Relaxed structures: I4/mmm MoSi2(001) on P213 OsSi(100)

2 cells of MoSi2(001) on 1 of OsSi(100), with [1-10] along [010]; the film is strained by +4.9% and +4.9% in the plane and −0.7% along its normal. The learned potential PET-MAD placed the film on the substrate, for up to three pairs of terminations. DFT then relaxed up to 6 Å on each side of the interface, with the rest of the substrate held and the rest of the film rigid, and the same atoms of each slab alone.

The interface (6 Mo, 20 Os and 32 Si atoms), relaxed in r2SCAN+rVV10:
58
Lattice="4.7442 0 0 0 4.7442 0 0 0 48" pbc="T T F"
Os 0.487 1.967 7.224
Si 2.908 2.826 7.188
Si 0.393 4.318 7.837
Os 2.871 0.479 8.071
Os 1.838 2.956 9.4
Si 4.295 1.938 9.454
Si 1.984 0.437 10.283
Os 4.171 4.16 10.458
Os 0.574 1.776 11.656
Si 2.781 2.781 11.821
Si 0.409 4.335 12.639
Os 2.966 0.594 12.824
Os 1.778 2.966 14.008
Si 4.335 1.963 14.193
Si 1.963 0.409 15.011
Os 4.15 4.15 15.196
Os 0.594 1.778 16.38
Si 2.781 2.781 16.566
Si 0.409 4.335 17.383
Os 2.966 0.594 17.568
Os 1.778 2.966 18.753
Si 4.335 1.963 18.938
Si 1.963 0.409 19.755
Os 4.15 4.15 19.94
Os 0.594 1.778 21.125
Si 2.781 2.781 21.31
Si 0.409 4.335 22.127
Os 2.966 0.594 22.312
Os 1.778 2.966 23.497
Si 4.335 1.963 23.682
Si 1.965 0.411 24.504
Os 4.161 4.152 24.669
Os 0.584 1.788 25.87
Si 2.779 2.805 26.057
Si 0.408 4.33 26.881
Os 2.941 0.589 26.987
Os 1.777 2.895 28.271
Si 4.335 1.912 28.467
Si 1.867 0.508 29.179
Os 4.087 4.253 29.412
Si 2.449 2.917 30.72
Si 0.286 0.763 31.072
Mo 2.607 0.658 32.02
Mo 0.251 3.045 32.114
Si 2.583 3.008 33.313
Si 0.282 0.705 33.415
Si 2.622 0.666 34.648
Si 0.241 3.047 34.654
Mo 0.245 0.666 35.926
Mo 2.617 3.039 35.926
Si 2.617 0.667 37.185
Si 0.245 3.039 37.185
Si 0.247 0.668 38.454
Si 2.619 3.04 38.454
Mo 2.616 0.665 39.731
Mo 0.244 3.037 39.731
Si 0.247 0.664 40.889
Si 2.619 3.036 40.889

The slab of P213 OsSi(100) alone (20 Os and 20 Si atoms), relaxed in r2SCAN+rVV10:
40
Lattice="4.7442 0 0 0 4.7442 0 0 0 35.84" pbc="T T F"
Si 2.908 2.826 6.949
Os 0.487 1.967 6.984
Si 0.393 4.318 7.598
Os 2.871 0.479 7.831
Si 4.295 1.938 9.214
Os 1.838 2.956 9.16
Si 1.984 0.437 10.044
Os 4.171 4.16 10.219
Os 0.574 1.776 11.416
Si 2.781 2.781 11.582
Si 0.409 4.335 12.399
Os 2.966 0.594 12.585
Os 1.778 2.966 13.769
Si 4.335 1.963 13.954
Si 1.963 0.409 14.771
Os 4.15 4.15 14.957
Os 0.594 1.778 16.141
Si 2.781 2.781 16.326
Si 0.409 4.335 17.144
Os 2.966 0.594 17.329
Os 1.778 2.966 18.513
Si 4.335 1.963 18.698
Si 1.963 0.409 19.516
Os 4.15 4.15 19.701
Os 0.594 1.778 20.885
Si 2.781 2.781 21.07
Si 0.409 4.335 21.888
Os 2.966 0.594 22.073
Os 1.778 2.966 23.257
Si 4.335 1.963 23.442
Si 1.949 0.409 24.269
Os 4.162 4.154 24.431
Os 0.571 1.784 25.622
Si 2.751 2.821 25.807
Os 2.904 0.596 26.7
Si 0.442 4.338 26.663
Os 1.819 2.842 28.013
Si 4.279 1.942 28.35
Si 1.9 0.414 28.947
Os 4.296 4.335 28.883

The strained slab of I4/mmm MoSi2(001) alone (6 Mo and 12 Si atoms), relaxed in r2SCAN+rVV10:
18
Lattice="4.7442 0 0 0 4.7442 0 0 0 23.04" pbc="T T F"
Si 0.274 0.693 6.551
Si 2.647 3.065 6.551
Mo 2.646 0.693 7.702
Mo 0.274 3.065 7.703
Si 0.275 0.693 8.977
Si 2.647 3.065 8.977
Si 2.646 0.693 10.236
Si 0.274 3.065 10.236
Mo 0.274 0.693 11.524
Mo 2.646 3.066 11.524
Si 2.647 0.694 12.783
Si 0.275 3.066 12.783
Si 0.276 0.695 14.052
Si 2.648 3.067 14.052
Mo 2.645 0.692 15.329
Mo 0.273 3.064 15.329
Si 0.276 0.691 16.487
Si 2.648 3.063 16.487
